Relaxed structures: P63/mmc Ti2InN(10-10) on F-43m BP(110)

1 cell of Ti2InN(10-10) on 3 of BP(110), with [1-210] along [1-10]; the film is strained by +4.4% and −3.0% in the plane and +0.4% along its normal. The learned potential PET-MAD placed the film on the substrate, for up to three pairs of terminations. DFT then relaxed up to 6 Å on each side of the interface, with the rest of the substrate held and the rest of the film rigid, and the same atoms of each slab alone.

The interface (42 B, 10 In, 10 N, 42 P and 20 Ti atoms), relaxed in r2SCAN+rVV10:
124
Lattice="3.201 0 0 0 13.5809 0 0 0 50.4" pbc="T T F"
P 0.001 1.087 7.015
P 0.001 5.614 7.015
P 0.001 10.141 7.015
B 1.602 2.029 7.486
B 1.602 6.556 7.486
B 1.602 11.083 7.486
B 0 0.004 8.734
B 0 4.531 8.734
B 0 9.058 8.734
P 1.601 3.427 8.756
P 1.601 7.954 8.756
P 1.601 12.481 8.756
P 0.001 1.128 10.354
B 1.602 2.262 10.367
P 0.001 5.655 10.354
B 1.602 6.789 10.367
P 0.001 10.182 10.354
B 1.602 11.316 10.367
B 0 0 11.96
P 1.601 3.395 11.96
B 0 4.527 11.96
P 1.601 7.922 11.96
B 0 9.054 11.96
P 1.601 12.449 11.96
P 0 1.132 13.561
B 1.601 2.264 13.561
P 0 5.659 13.561
B 1.601 6.79 13.561
P 0 10.186 13.561
B 1.601 11.317 13.561
B 0 0 15.161
P 1.601 3.395 15.161
B 0 4.527 15.161
P 1.601 7.922 15.161
B 0 9.054 15.161
P 1.601 12.449 15.161
P 0 1.132 16.762
B 1.601 2.264 16.762
P 0 5.659 16.762
B 1.601 6.79 16.762
P 0 10.186 16.762
B 1.601 11.317 16.762
B 0 0 18.362
P 1.601 3.395 18.362
B 0 4.527 18.362
P 1.601 7.922 18.362
B 0 9.054 18.362
P 1.601 12.449 18.362
P 0 1.132 19.963
B 1.601 2.264 19.963
P 0 5.659 19.963
B 1.601 6.79 19.963
P 0 10.186 19.963
B 1.601 11.317 19.963
B 0 0 21.563
P 1.601 3.395 21.563
B 0 4.527 21.563
P 1.601 7.922 21.563
B 0 9.054 21.563
P 1.601 12.449 21.563
P 3.2 1.142 23.158
B 1.6 2.268 23.163
P 3.2 5.658 23.173
B 1.6 6.796 23.16
P 3.2 10.196 23.168
B 1.6 11.326 23.17
B 3.2 0.012 24.75
P 1.6 7.948 24.748
P 1.599 3.382 24.777
B 3.2 4.514 24.779
B 3.2 9.091 24.779
P 1.6 12.471 24.776
B 1.6 6.77 26.3
P 3.2 1.123 26.392
B 1.6 2.238 26.386
P 3.2 5.66 26.373
P 0 10.256 26.398
B 1.601 11.366 26.382
P 1.6 8.051 27.746
B 0 13.312 27.711
B 0 9.102 27.92
P 1.6 3.383 27.969
B 3.2 4.535 27.97
P 1.601 12.371 28.21
In 3.199 6.487 29.527
Ti 1.6 9.09 29.955
Ti 1.599 4.174 30.217
N 3.2 10.119 30.948
N 3.199 3.151 31.042
Ti 1.599 11.099 31.788
Ti 1.599 2.18 31.886
In 1.599 6.672 31.967
In 3.2 13.433 32.541
Ti 3.2 9.015 32.714
Ti 3.199 4.331 32.777
N 1.598 3.243 33.621
N 1.599 10.082 33.576
Ti 3.199 2.187 34.511
Ti 3.2 11.142 34.473
In 3.199 6.682 34.553
In 1.599 13.464 35.348
Ti 1.597 4.329 35.358
Ti 1.601 9.02 35.364
N 3.199 3.279 36.241
N 3.199 10.072 36.245
Ti 1.601 2.229 37.125
In 1.598 6.674 37.138
Ti 1.597 11.118 37.127
Ti 3.2 4.368 38
Ti 3.201 8.976 38.002
In 3.2 13.464 38.01
N 1.6 3.31 38.86
N 1.598 10.04 38.863
Ti 0.001 2.22 39.727
Ti 3.197 11.127 39.729
In 3.2 6.672 40.023
Ti 1.602 4.301 40.64
Ti 1.601 9.041 40.637
In 1.599 13.464 40.651
N 0.001 3.282 41.587
N 3.201 10.06 41.583
Ti 1.608 2.206 42.245
Ti 1.601 11.134 42.248
In 0.004 13.46 43.417

The strained slab of P63/mmc Ti2InN(10-10) alone (10 In, 10 N and 20 Ti atoms), relaxed in r2SCAN+rVV10:
40
Lattice="3.201 0 0 0 13.5809 0 0 0 28" pbc="T T F"
In 3.198 6.777 6.873
Ti 1.596 4.484 8.003
Ti 1.599 9.069 8.004
N 3.198 3.356 8.649
N 3.199 10.196 8.65
Ti 1.597 2.357 9.581
In 1.596 6.777 9.649
Ti 1.597 11.195 9.583
In 3.198 13.567 10.285
Ti 3.197 4.441 10.503
Ti 3.198 9.113 10.506
N 1.597 3.354 11.364
N 1.597 10.199 11.367
Ti 3.197 2.303 12.247
Ti 3.198 11.251 12.249
In 3.197 6.777 12.264
Ti 1.595 4.432 13.116
Ti 1.598 9.123 13.121
In 1.597 13.567 13.106
N 3.197 3.382 13.999
N 3.197 10.175 14.002
Ti 1.598 2.332 14.882
In 1.595 6.777 14.896
Ti 1.595 11.222 14.885
Ti 3.198 4.471 15.757
Ti 3.199 9.079 15.759
In 3.198 13.568 15.768
N 1.598 3.413 16.618
N 1.596 10.143 16.621
Ti 3.2 2.323 17.485
Ti 3.195 11.23 17.487
In 3.198 6.775 17.78
Ti 1.599 4.404 18.398
Ti 1.599 9.144 18.395
In 1.597 13.567 18.408
N 3.2 3.385 19.345
N 3.198 10.163 19.34
Ti 1.606 2.309 20.002
Ti 1.598 11.237 20.006
In 0.002 13.563 21.175
